Relaxed structures: amorphous SiO2/HfO2 with an oxide layer of 75% Bi and 25% Th

Each slab has the added oxide between SiO2 below and HfO2 above. Learned potentials melted, quenched and relaxed it. DFT then relaxed only its middle, for up to 12 steps.

A slab (Bi6Hf24O109Si24Th2), relaxed in r2SCAN:
165
Lattice="10.5 0 0 0 10.5 0 0 0 30" pbc="T T F"
O 7.251 0.693 5.468
O 0.292 7.362 5.499
O 4.544 0.043 5.552
O 1.915 9.595 5.624
O 9.718 9.804 5.584
O 3.735 7.748 5.693
O 5.562 2.706 5.942
O 0.119 4.393 5.917
Si 5.759 1.071 6.105
Si 0.486 8.895 6.068
Si 3.477 9.357 6.074
Si 8.717 0.44 6.2
O 9.642 1.796 6.198
O 4.323 5.068 6.198
Si 0.344 5.976 6.395
Si 3.5 6.407 6.655
Si 5.507 4.121 6.814
Si 10.071 3.192 6.911
O 6.832 5.11 6.945
O 1.92 6.02 6.873
O 9.479 6.137 7.325
O 5.866 0.78 7.701
O 8.721 3.647 7.676
O 0.529 8.757 7.702
O 3.595 9.379 7.702
O 8.28 10.356 7.671
Si 8.234 5.179 7.812
O 0.654 3.058 8.127
O 4.152 6.838 8.082
O 6.113 8.684 8.088
O 5.189 3.599 8.322
Si 6.819 10.139 8.355
Si 4.563 8.34 8.506
O 0.574 0.648 8.698
Si 0.458 9.596 9.075
O 8.104 5.84 9.226
Si 0.759 2.099 9.407
O 9.602 9.011 9.838
Si 5.373 3.917 9.941
O 6.864 10.235 9.971
O 2.191 2.211 10.08
O 4.268 8.319 10.076
O 1.585 9.327 10.204
O 10.137 2.459 10.509
O 6.098 2.586 10.518
O 3.91 4.07 10.559
O 6.234 5.167 10.631
Si 7.8 5.621 10.764
Si 2.959 2.985 11.284
Si 9.228 8.417 11.293
O 8.738 4.513 11.437
O 8.356 7.036 11.406
Si 6.758 9.865 11.542
Si 4.303 8.076 11.671
Si 9.345 3.047 11.789
Si 1.479 9.341 11.823
Si 6.508 2.154 12.017
O 5.801 8.65 12.002
O 8.119 2.059 12.058
O 0.18 8.237 12.112
O 8.262 9.482 12.054
O 3.671 1.859 12.164
O 1.96 3.88 12.196
O 3.059 9.053 12.237
O 6.118 0.606 12.345
O 4.069 6.764 12.516
O 1.192 0.127 12.696
O 5.879 3.111 13.145
O 10.2 3.177 13.147
Si 1.222 3.549 13.605
Th 3.172 0.589 13.899
O 1.923 2.399 14.465
O 1.167 4.942 14.489
O 8.349 5.927 14.54
Th 10.396 6.943 14.486
Si 6.021 2.778 14.75
Bi 3.722 7.218 14.769
O 1.804 8.13 14.76
O 7.638 2.493 14.887
Bi 7.109 7.918 14.895
O 4.559 9.206 14.947
O 5.061 1.475 15.087
O 9.096 8.566 15.145
O 5.762 4.12 15.602
Bi 8.341 0.781 15.909
Bi 7.739 4.732 16.24
O 2.961 0.223 16.364
O 6.74 6.604 16.568
O 10.484 6.273 16.725
O 6.638 9.196 16.716
Bi 1.546 4.803 16.837
O 2.971 6.354 16.832
Bi 1.14 9.841 16.801
Hf 5.002 10.465 16.77
O 9.807 1.789 16.968
O 6.674 1.374 17.088
O 4.505 8.726 18.099
Hf 6.394 7.746 18.25
O 1.368 8.343 18.336
O 1.17 0.397 18.645
O 8.572 5.5 18.552
O 4.941 0.699 18.713
O 8.422 8.086 18.657
O 8.374 0.312 18.812
O 4.991 6.27 18.835
Hf 3.139 7.165 18.802
O 1.474 5.816 18.875
Hf 10.063 6.879 18.895
Hf 10.077 1.667 18.967
Hf 6.76 1.698 19.099
O 0.584 3.324 19.183
O 6.266 3.622 19.42
O 8.512 2.688 19.797
O 3.354 3.552 19.963
O 6.435 8.704 20.087
Hf 8.212 4.601 20.254
Hf 4.887 4.808 20.263
O 3.111 8.562 20.297
Hf 8.403 9.469 20.264
Hf 1.397 9.716 20.303
Hf 4.685 9.918 20.257
Hf 1.672 4.43 20.36
O 10.219 8.427 20.362
O 10.03 5.672 20.68
O 3.141 5.984 20.738
O 3.033 0.509 20.827
O 10.16 0.519 20.763
O 6.528 0.645 20.797
O 6.674 5.772 20.846
O 1.359 4.634 22.417
O 4.859 4.632 22.415
O 8.356 4.635 22.418
O 1.36 9.885 22.414
O 4.857 9.881 22.416
O 8.356 9.884 22.413
O 1.359 1.911 22.61
O 4.858 1.908 22.61
O 8.357 1.91 22.609
O 1.357 7.159 22.608
O 4.858 7.157 22.61
O 8.357 7.159 22.609
Hf 3.107 0.794 22.901
Hf 6.607 0.794 22.9
Hf 10.108 0.797 22.897
Hf 3.107 6.043 22.898
Hf 6.607 6.043 22.901
Hf 10.107 6.045 22.901
Hf 1.359 3.38 24.001
Hf 4.859 3.378 23.999
Hf 8.358 3.379 24
Hf 1.359 8.63 23.997
Hf 4.858 8.627 23.999
Hf 8.358 8.63 23.997
O 3.108 2.23 24.427
O 6.609 2.229 24.426
O 10.108 2.231 24.425
O 3.109 4.671 24.372
O 6.605 4.67 24.373
O 10.108 4.673 24.373
O 3.107 7.479 24.423
O 6.608 7.479 24.426
O 10.108 7.482 24.425
O 3.107 9.92 24.373
O 6.608 9.921 24.372
O 10.107 9.923 24.366

A slab (Bi6Hf24O109Si24Th2), relaxed in r2SCAN:
165
Lattice="10.5 0 0 0 10.5 0 0 0 30" pbc="T T F"
O 6.674 5.241 5.441
O 9.338 4.465 5.582
O 5.724 2.921 5.686
O 8.583 6.984 5.671
O 5.652 0.36 5.815
O 3.814 4.537 5.896
O 0.122 8.522 5.913
O 7.84 9.416 5.909
O 0.932 2.723 5.958
Si 5.435 4.437 6.14
Si 8.158 5.497 6.071
O 5.369 8.294 6.061
O 1.144 0.239 6.156
O 3.397 1.702 6.249
O 3.029 6.829 6.278
Si 9.041 8.372 6.327
Si 5.002 1.686 6.431
Si 0.051 3.935 6.536
Si 6.322 9.556 6.475
Si 1.845 1.586 6.658
O 1.177 5.092 6.758
O 2.973 9.179 6.803
Si 1.333 9.261 6.76
Si 2.759 5.348 6.859
Si 4.019 7.942 6.893
O 5.596 4.886 7.702
O 8.157 5.403 7.699
O 9.838 3.473 7.931
O 8.956 8.503 7.949
O 5.412 1.902 7.977
O 6.14 9.698 8.093
O 1.737 1.59 8.278
O 4.577 7.365 8.33
O 0.969 8.95 8.316
O 3.217 5.222 8.442
Si 8.679 4.283 8.749
Si 4.744 5.787 8.755
O 9.903 0.354 9.011
Si 9.995 9.21 8.961
O 7.448 3.324 9.207
Si 6.166 2.344 9.346
Si 0.748 1.154 9.511
Si 5.772 9.993 9.632
O 4.148 10.064 9.612
O 6.47 0.92 10.041
O 9.009 4.959 10.204
O 5.248 5.762 10.239
O 5.183 3.162 10.36
O 10.175 8.404 10.351
O 1.679 0.275 10.454
O 0.233 2.333 10.496
O 6.304 8.942 10.725
O 2.401 8.401 10.812
Si 3.018 9.906 10.764
Bi 2.132 4.388 10.995
O 1.11 6.196 11.229
Si 5.334 4.518 11.291
Si 0.932 7.823 11.266
Si 8.459 4.646 11.751
O 6.813 4.678 11.937
Si 10.317 2.428 12.13
O 8.844 3.109 12.079
O 3.576 10.469 12.139
O 3.983 4.551 12.172
Si 6.539 8.95 12.354
O 0.981 3.525 12.572
O 7.831 8.106 12.753
O 0.592 8.277 12.773
O 9.153 5.581 12.868
O 6.792 10.49 12.893
O 10.159 1.13 13.047
O 5.181 8.397 13.081
Bi 5.151 1.258 13.376
Bi 1.563 9.871 13.785
Bi 0.532 5.66 14.054
Bi 7.79 6.886 14.542
O 2.823 8.267 14.452
Si 4.354 8.791 14.461
O 4.219 10.428 14.67
Th 8.591 0.428 14.889
O 6.523 1.459 15.024
O 0.106 4.095 15.306
O 9.827 6.866 15.319
O 0.041 9.722 15.355
O 7.876 8.825 15.586
O 5.252 8.235 15.654
O 8.608 2.515 15.996
O 0.547 1.746 16.441
O 5.552 3.883 16.373
Si 10.1 3.069 16.453
Bi 2.695 1.597 16.918
Hf 6.55 2.215 16.889
O 7.233 6.449 16.893
Th 10.393 8.3 17.14
Hf 6.497 8.309 17.182
O 7.657 0.43 17.33
O 4.948 1.24 17.726
Hf 5.939 5.167 17.773
O 2.708 3.398 17.92
O 10.041 3.75 17.907
O 4.883 6.949 17.969
O 1.853 7.742 18.005
O 8.326 8.493 18.239
O 7.285 3.623 18.388
O 2.579 0.361 18.719
O 10.058 0.041 18.831
O 10.214 6.921 18.993
O 5.974 9.275 19.001
Hf 8.067 0.029 19.239
O 5.052 4.121 19.402
Hf 4.582 0.359 19.558
O 6.676 6.431 19.696
Hf 2.958 3.792 19.776
Hf 1.578 7.105 19.825
O 6.442 1.33 19.899
Hf 10.191 3.735 19.854
Hf 8.494 7.195 19.906
Hf 4.936 7.427 19.898
O 1.266 5.009 19.99
Hf 1.022 0.294 20.095
O 1.18 2.376 20.135
Hf 6.71 3.257 20.242
O 3.507 5.983 20.332
O 8.737 2.22 20.415
O 3.787 2.014 20.502
O 8.839 5.228 20.525
O 1.183 8.9 20.534
O 3.86 9.051 20.452
O 8.528 9.062 20.605
O 5.056 0.256 22.104
O 10.307 0.265 22.108
O 5.05 3.759 22.099
O 10.301 3.773 22.105
O 5.057 7.255 22.107
O 10.309 7.279 22.116
O 2.526 0.263 22.301
O 7.777 0.263 22.304
O 2.521 3.762 22.292
O 7.773 3.769 22.299
O 2.527 7.265 22.304
O 7.779 7.267 22.311
Hf 3.637 2.013 22.581
Hf 8.886 2.018 22.585
Hf 3.641 5.512 22.582
Hf 8.891 5.517 22.595
Hf 3.642 9.013 22.587
Hf 8.895 9.018 22.599
Hf 1.053 0.266 23.693
Hf 6.303 0.261 23.692
Hf 1.053 3.766 23.689
Hf 6.299 3.762 23.687
Hf 1.059 7.267 23.699
Hf 6.304 7.26 23.695
O 2.196 2.017 24.111
O 5.002 2.013 24.058
O 7.444 2.014 24.11
O 10.253 2.025 24.059
O 2.203 5.512 24.11
O 5.006 5.505 24.061
O 7.449 5.511 24.12
O 10.26 5.522 24.069
O 2.202 9.018 24.116
O 5.007 9.009 24.065
O 7.448 9.014 24.122
O 10.258 9.025 24.08

A slab (Bi6Hf24O109Si24Th2), relaxed in r2SCAN:
165
Lattice="10.5 0 0 0 10.5 0 0 0 30" pbc="T T F"
O 9.456 5.36 5.41
O 6.75 5.894 5.431
O 4.896 7.964 5.406
O 4.37 0.25 5.706
O 0.571 7.324 5.706
O 1.628 4.806 5.792
O 2.514 9.02 5.808
O 4.18 5.397 5.864
Si 5.356 6.507 6.025
Si 0.357 5.767 6.145
Si 4.083 9.208 6.13
O 6.089 2.103 6.173
O 3.513 2.834 6.151
Si 8.049 5.33 6.237
O 0.042 10.028 6.16
Si 1.043 8.726 6.367
Si 4.574 1.642 6.524
Si 3.06 4.377 6.465
O 7.927 3.803 6.745
O 8.487 1.21 6.942
Si 7.349 2.369 7.154
Si 9.803 0.37 7.364
O 8.207 6.273 7.557
O 5.62 6.753 7.607
O 4.476 9.098 7.711
O 0.142 5.611 7.766
O 1.114 8.47 7.959
O 4.504 1.344 8.129
O 0.369 1.413 8.069
O 2.906 4.525 8.088
Si 4.758 7.742 8.545
O 9.441 9.755 8.493
O 6.78 2.412 8.69
Si 9.351 6.058 8.671
O 3.315 7.041 8.711
Si 0.017 8.71 9.117
Si 5.637 1.425 9.281
Si 2.871 5.586 9.319
O 9.609 7.423 9.467
O 6.316 0.024 9.569
O 9.225 2.556 9.633
O 8.579 5.067 9.649
Si 0.19 1.858 9.665
O 5.537 8.002 9.905
O 1.421 5.489 10.103
O 1.294 2.934 10.207
O 0.992 8.853 10.417
Si 8.667 3.759 10.546
O 3.915 5.247 10.522
O 5.078 2.141 10.627
O 0.144 0.727 10.822
Bi 7.564 9.514 10.873
Si 0.952 4.262 11.093
O 7.311 3.484 11.354
O 3.416 8.219 11.373
Si 5.013 8.094 11.454
O 9.891 4.142 11.559
O 8.261 0.787 11.807
Si 1.847 8.53 11.768
Si 5.887 2.808 11.851
Si 4.504 5.462 12.025
O 5.577 6.668 12.02
Si 9.807 0.377 12.222
O 5.85 9.269 12.154
O 5.054 4.042 12.472
O 1.649 4.454 12.542
O 1.266 7.135 12.451
O 9.695 9.307 12.624
O 1.906 9.649 12.911
O 6.131 1.853 13.108
O 3.526 6.001 13.194
Si 1.919 5.896 13.288
O 10.259 1.131 13.569
Bi 8.05 2.501 13.938
Bi 3.184 1.815 14.179
Th 0.476 9.425 14.711
O 1.527 6.017 14.827
Bi 6.143 9.79 15.02
O 4.393 0.491 15.292
O 7.47 1.011 15.435
O 3.563 3.376 15.413
O 1.838 0.908 15.639
O 7.037 3.475 15.612
O 2.197 8.796 16.053
Bi 3.203 6.831 16.238
O 9.809 7.626 16.156
O 9.265 2.562 16.419
O 9.911 10.3 16.506
Si 7.644 2.317 16.569
Bi 10.343 5.508 16.602
O 4.799 8.896 16.711
O 7.247 9.04 16.694
Hf 3.3 10.289 17.014
Hf 0.377 1.585 17.169
O 1.377 3.343 17.38
Hf 3.326 3.407 17.378
O 1.521 6.502 17.562
Hf 9.032 8.821 17.564
O 3.885 5.273 17.658
O 4.04 1.572 17.793
O 7.145 1.939 18.015
O 1.676 0.199 18.193
Hf 6.075 8.79 18.432
O 6.479 4.889 18.612
O 9.717 5.642 18.598
O 10.09 1.424 18.941
O 7.74 7.551 18.856
O 4.676 7.37 18.976
O 7.769 10.025 19.045
O 4.396 9.961 19.116
O 10.172 8.815 19.318
O 3.996 3.434 19.5
Hf 4.814 5.321 19.55
Hf 8.094 1.612 19.792
Hf 7.957 5.345 19.817
Th 0.905 6.836 19.802
Hf 4.327 1.467 19.866
Hf 0.847 0.001 20.056
O 8.494 3.48 20.068
O 2.123 8.803 20.253
Hf 4.064 8.359 20.639
O 6.168 8.739 20.634
O 2.563 1.013 20.739
O 6.155 1.316 20.681
O 3.001 6.399 20.702
Hf 8.18 8.756 20.651
O 6.212 6.01 20.848
O 9.427 0.311 20.905
O 9.342 6.79 20.853
O 0.841 4.786 22.417
O 4.348 4.787 22.419
O 7.842 4.783 22.421
O 0.841 10.036 22.417
O 4.351 10.036 22.419
O 7.842 10.034 22.422
O 0.841 2.059 22.61
O 4.343 2.061 22.612
O 7.84 2.059 22.618
O 0.843 7.31 22.609
O 4.346 7.311 22.613
O 7.844 7.309 22.615
Hf 2.593 0.947 22.901
Hf 6.092 0.943 22.906
Hf 9.591 0.944 22.904
Hf 2.594 6.197 22.901
Hf 6.094 6.194 22.905
Hf 9.592 6.195 22.903
Hf 0.842 3.53 23.999
Hf 4.343 3.53 24.002
Hf 7.842 3.53 24.004
Hf 0.845 8.78 24
Hf 4.347 8.78 24.002
Hf 7.845 8.779 24.004
O 2.591 2.383 24.425
O 6.09 2.38 24.432
O 9.593 2.382 24.429
O 2.592 4.823 24.371
O 6.092 4.821 24.378
O 9.591 4.822 24.375
O 2.594 7.633 24.427
O 6.095 7.629 24.431
O 9.596 7.632 24.427
O 2.594 10.073 24.37
O 6.093 10.07 24.38
O 9.593 10.072 24.377

A slab (Bi6Hf24O109Si24Th2), relaxed in r2SCAN:
165
Lattice="10.5 0 0 0 10.5 0 0 0 30" pbc="T T F"
O 3.771 7.743 5.363
O 9.585 5.311 5.467
O 9.933 0.17 5.641
O 9.465 2.635 5.59
O 1.26 6.575 5.64
O 5.697 9.625 5.644
O 1.648 9.165 5.741
O 7.476 1.032 6.004
O 9.752 8.157 6.02
O 6.062 6.858 6.134
Si 2.315 7.725 6.059
Si 10.224 6.617 6.205
Si 5.131 8.196 6.15
O 4.958 1.707 6.34
Si 9.016 1.282 6.357
Si 9.757 3.975 6.395
Si 0.182 9.459 6.357
Si 6.038 0.501 6.467
O 5.662 4.224 6.709
O 0.708 3.971 7.112
Si 4.71 3.021 7.278
O 3.136 3.356 7.306
Si 5.891 5.716 7.308
O 8.655 4.036 7.583
O 2.402 7.455 7.669
O 4.741 8.423 7.721
O 9.818 6.382 7.776
O 0.458 9.829 7.933
O 6.136 0.165 8.026
O 9.345 1.273 7.978
Si 1.774 3.389 8.177
O 4.539 5.926 8.2
O 7.151 5.95 8.297
Si 8.667 5.42 8.417
Si 3.788 7.325 8.476
O 1.317 1.88 8.608
Si 0.189 0.711 8.767
O 5.104 2.772 8.823
O 1.897 4.195 9.555
O 7.938 9.657 9.598
Si 6.515 10.406 9.551
O 9.05 5.478 9.997
O 3.809 7.599 10.056
O 9.898 8.123 10.113
O 10.295 0.254 10.26
O 6.696 1.347 10.316
O 5.359 9.618 10.3
Si 5.483 2.459 10.377
Si 9.215 9.535 10.572
Si 9.938 6.649 10.737
O 0.999 6.231 10.785
Si 1.445 4.654 11.05
O 4.257 1.763 11.208
O 6.011 3.722 11.19
Si 4.48 8.567 11.267
O 3.334 9.812 11.625
O 0.224 3.924 11.798
Bi 8.463 3.348 11.926
O 2.74 4.71 12.036
O 5.901 8.006 12.058
O 8.87 9.564 12.119
Bi 4.771 5.615 12.267
O 9.438 6.798 12.253
Si 3.8 0.718 12.35
O 3.603 7.596 12.47
Bi 1.598 8.366 12.576
O 7.551 5.081 12.842
O 2.491 1.32 13.089
Bi 7.1 9.225 13.351
O 4.858 0.246 13.495
Si 8.597 6.133 13.466
O 8.637 2.328 13.734
O 1.431 6.889 14.114
O 9.654 5.245 14.316
O 4.1 5.478 14.337
O 7.938 7.356 14.304
O 1.235 9.777 14.255
Bi 1.857 4.852 14.351
Si 1.747 0.819 14.464
O 0.606 1.945 14.693
Si 9.507 2.107 15.08
O 5.884 8.544 15.367
Hf 4.613 10.21 15.54
O 3.268 8.549 15.581
O 2.839 0.878 15.687
Hf 4.418 6.911 15.748
O 9.101 0.817 15.916
Si 9.667 4.959 15.961
O 9.417 3.376 16.096
O 5.965 0.912 16.234
O 0.697 5.39 16.276
Th 1.147 7.93 16.331
O 9.49 8.55 16.465
Hf 7.621 7.67 16.581
O 8.602 5.878 16.653
O 6.005 6.363 16.741
O 2.998 6.231 16.943
O 0.9 9.973 17.432
O 7.471 9.513 17.543
O 4.371 9.932 17.646
Hf 9.355 10.334 17.605
Hf 6.122 0.45 18.144
Th 2.579 0.732 18.261
O 7.975 1.333 18.648
O 0.852 2.015 18.624
O 1.14 7.486 18.616
O 4.648 1.861 18.695
O 7.762 7.292 18.678
O 4.329 7.337 18.905
Bi 6.06 5.888 18.967
Hf 2.588 6.052 19.019
O 3.99 4.657 19.504
O 1.164 4.799 19.629
O 9.605 9.572 19.637
O 6.598 3.889 19.938
O 6.118 9.607 19.902
O 2.606 9.676 20.045
Hf 7.83 2.435 20.291
Hf 0.968 3.022 20.293
Hf 4.657 3.004 20.309
Hf 7.929 8.417 20.267
Hf 0.785 8.459 20.305
Hf 4.392 8.62 20.355
O 2.753 2.13 20.713
O 2.584 7.158 20.826
O 6.163 1.604 20.909
O 9.723 2.15 20.868
O 6.194 7.21 20.871
O 9.664 7.338 20.885
O 0.932 3.125 22.474
O 4.438 3.124 22.468
O 7.937 3.125 22.471
O 0.937 8.376 22.485
O 4.439 8.377 22.485
O 7.941 8.379 22.486
O 0.937 0.598 22.672
O 4.437 0.597 22.671
O 7.937 0.598 22.679
O 0.939 5.85 22.672
O 4.439 5.85 22.668
O 7.938 5.853 22.673
Hf 2.687 1.714 22.955
Hf 6.187 1.713 22.956
Hf 9.686 1.716 22.96
Hf 2.689 6.967 22.965
Hf 6.188 6.968 22.965
Hf 9.689 6.968 22.967
Hf 0.937 4.379 24.059
Hf 4.437 4.377 24.053
Hf 7.936 4.377 24.057
Hf 0.937 9.632 24.067
Hf 4.437 9.631 24.068
Hf 7.937 9.63 24.071
O 2.688 3.086 24.424
O 6.186 3.083 24.425
O 9.684 3.085 24.432
O 2.687 8.338 24.439
O 6.189 8.335 24.441
O 9.69 8.338 24.442
O 2.687 0.281 24.489
O 6.184 0.279 24.492
O 9.688 0.281 24.493
O 2.689 5.526 24.486
O 6.185 5.524 24.486
O 9.687 5.526 24.486

A slab (Bi6Hf24O109Si24Th2), relaxed in r2SCAN:
165
Lattice="10.5 0 0 0 10.5 0 0 0 30" pbc="T T F"
O 0.125 0.099 5.456
O 0.422 7.996 5.513
O 2.744 9.601 5.662
O 8.546 9.056 5.759
O 8.246 1.367 5.88
Si 1.164 9.407 5.921
O 8.871 6.288 6.023
O 7.656 3.997 6.064
Si 9.131 0.048 6.162
Si 9.46 7.758 6.243
O 4.395 0.877 6.612
O 6.388 6.367 6.599
O 4.925 8.612 6.677
Si 7.702 5.45 6.799
Si 3.871 9.848 6.847
Si 7.792 2.586 6.87
O 3.899 6.18 7.32
O 3.931 3.467 7.424
Si 5.206 7.167 7.36
O 6.352 2.299 7.523
O 1.158 9.436 7.533
Si 4.771 2.083 7.655
O 9.299 10.493 7.792
O 9.624 7.905 7.879
O 8.867 2.793 8.081
Si 3.706 4.853 8.255
Si 10.282 9.322 8.339
O 7.91 5.144 8.404
O 3.472 9.816 8.435
O 5.641 7.363 8.925
O 2.251 5.004 8.954
O 4.45 1.598 9.169
Si 8.786 3.986 9.192
O 4.843 4.925 9.446
O 10.236 4.593 9.451
Si 3.564 0.354 9.714
O 10.454 9.371 9.919
Si 1.051 5.345 9.958
Si 5.429 6.284 10.145
O 0.636 6.882 10.116
O 2.194 1.077 10.231
O 8.236 3.253 10.544
Si 0.621 8.291 10.916
O 4.425 10.29 10.974
O 6.702 5.899 11.091
O 4.27 6.876 11.108
O 2.227 8.63 11.07
O 0.169 2.65 11.219
O 1.617 4.815 11.365
Si 1.356 1.568 11.562
Si 9.289 3.235 11.821
Si 3.222 7.725 11.972
O 0.64 0.296 12.162
O 8.987 4.801 12.277
O 10.397 8.217 12.351
Si 7.459 5.444 12.47
Si 4.875 9.971 12.514
O 6.412 9.55 12.611
O 2.33 2.24 12.676
Bi 4.38 2.713 12.652
Si 2.01 5.209 12.863
O 2.283 6.811 12.904
O 3.987 8.681 13.023
O 9.048 2.401 13.178
O 3.429 4.588 13.349
O 6.596 4.388 13.368
O 7.814 6.722 13.412
O 4.482 0.665 13.513
Bi 0.598 9.557 13.808
O 8.989 10.322 13.84
O 0.923 4.704 13.942
Si 8.641 1.358 14.336
Bi 7.38 8.855 14.373
O 7.104 1.648 14.675
O 4.506 2.84 14.854
Bi 9.245 5.915 15.003
O 0.447 7.49 15.043
Hf 6.435 3.576 15.279
Th 2.31 3.742 15.51
O 9.566 1.459 15.694
Bi 4.677 7.138 15.753
O 2.73 6.042 15.885
O 8.022 4.388 16.134
Si 1.643 7.277 16.103
O 5.807 9.29 16.084
Bi 4.649 0.913 16.176
O 7.689 6.979 16.166
O 2.76 8.497 16.183
O 5.51 5.078 16.356
O 8.393 9.692 16.651
O 2.543 1.875 16.752
Si 9.581 0.27 16.857
O 0.516 10.101 16.948
O 6.123 2.415 17.061
O 1.041 4.438 17.085
Hf 7.048 5.635 17.65
O 0.945 7.092 17.555
O 5.516 7.274 17.74
Hf 6.895 8.857 17.846
O 9.147 0.993 18.288
O 3.766 0.425 18.475
O 3.388 3.933 18.489
Th 2.035 9.196 18.472
O 6.529 0.222 18.606
O 8.026 7.287 18.632
Hf 7.325 2.092 18.672
O 8.122 4.008 18.657
Hf 1.801 5.438 18.669
O 3.107 7.111 18.724
Hf 2.274 2.167 18.784
O 1.136 0.696 19.528
O 0.894 3.47 19.485
O 5.756 5.431 19.506
O 0.227 8.851 19.733
O 0.226 5.869 19.818
O 5.797 8.795 19.787
Hf 4.628 7.155 19.948
O 5.877 2.253 20.032
Hf 4.929 0.154 20.073
Hf 9.817 0.222 20.146
Hf 4.585 3.894 20.128
Hf 9.582 4.066 20.109
Hf 9.361 7.388 20.109
O 8.724 2.097 20.515
O 3.351 2.15 20.534
O 3.4 9.175 20.524
O 3.297 5.502 20.617
O 8.459 9.236 20.611
O 8.427 5.634 20.707
O 4.485 0.372 22.215
O 9.737 0.373 22.226
O 4.485 3.879 22.22
O 9.736 3.876 22.227
O 4.484 7.372 22.217
O 9.738 7.37 22.226
O 1.958 0.372 22.413
O 7.21 0.373 22.416
O 1.956 3.876 22.407
O 7.211 3.874 22.417
O 1.955 7.37 22.413
O 7.209 7.374 22.419
Hf 3.074 2.125 22.694
Hf 8.327 2.123 22.707
Hf 3.076 5.623 22.699
Hf 8.327 5.625 22.71
Hf 3.073 9.121 22.696
Hf 8.325 9.124 22.709
Hf 0.492 0.372 23.807
Hf 5.735 0.372 23.801
Hf 0.493 3.873 23.808
Hf 5.739 3.874 23.804
Hf 0.49 7.371 23.811
Hf 5.735 7.373 23.805
O 1.64 2.126 24.224
O 4.442 2.124 24.169
O 6.884 2.123 24.228
O 9.697 2.123 24.181
O 1.639 5.618 24.231
O 4.441 5.632 24.178
O 6.883 5.622 24.232
O 9.694 5.629 24.187
O 1.64 9.12 24.23
O 4.442 9.125 24.169
O 6.884 9.124 24.232
O 9.698 9.125 24.18
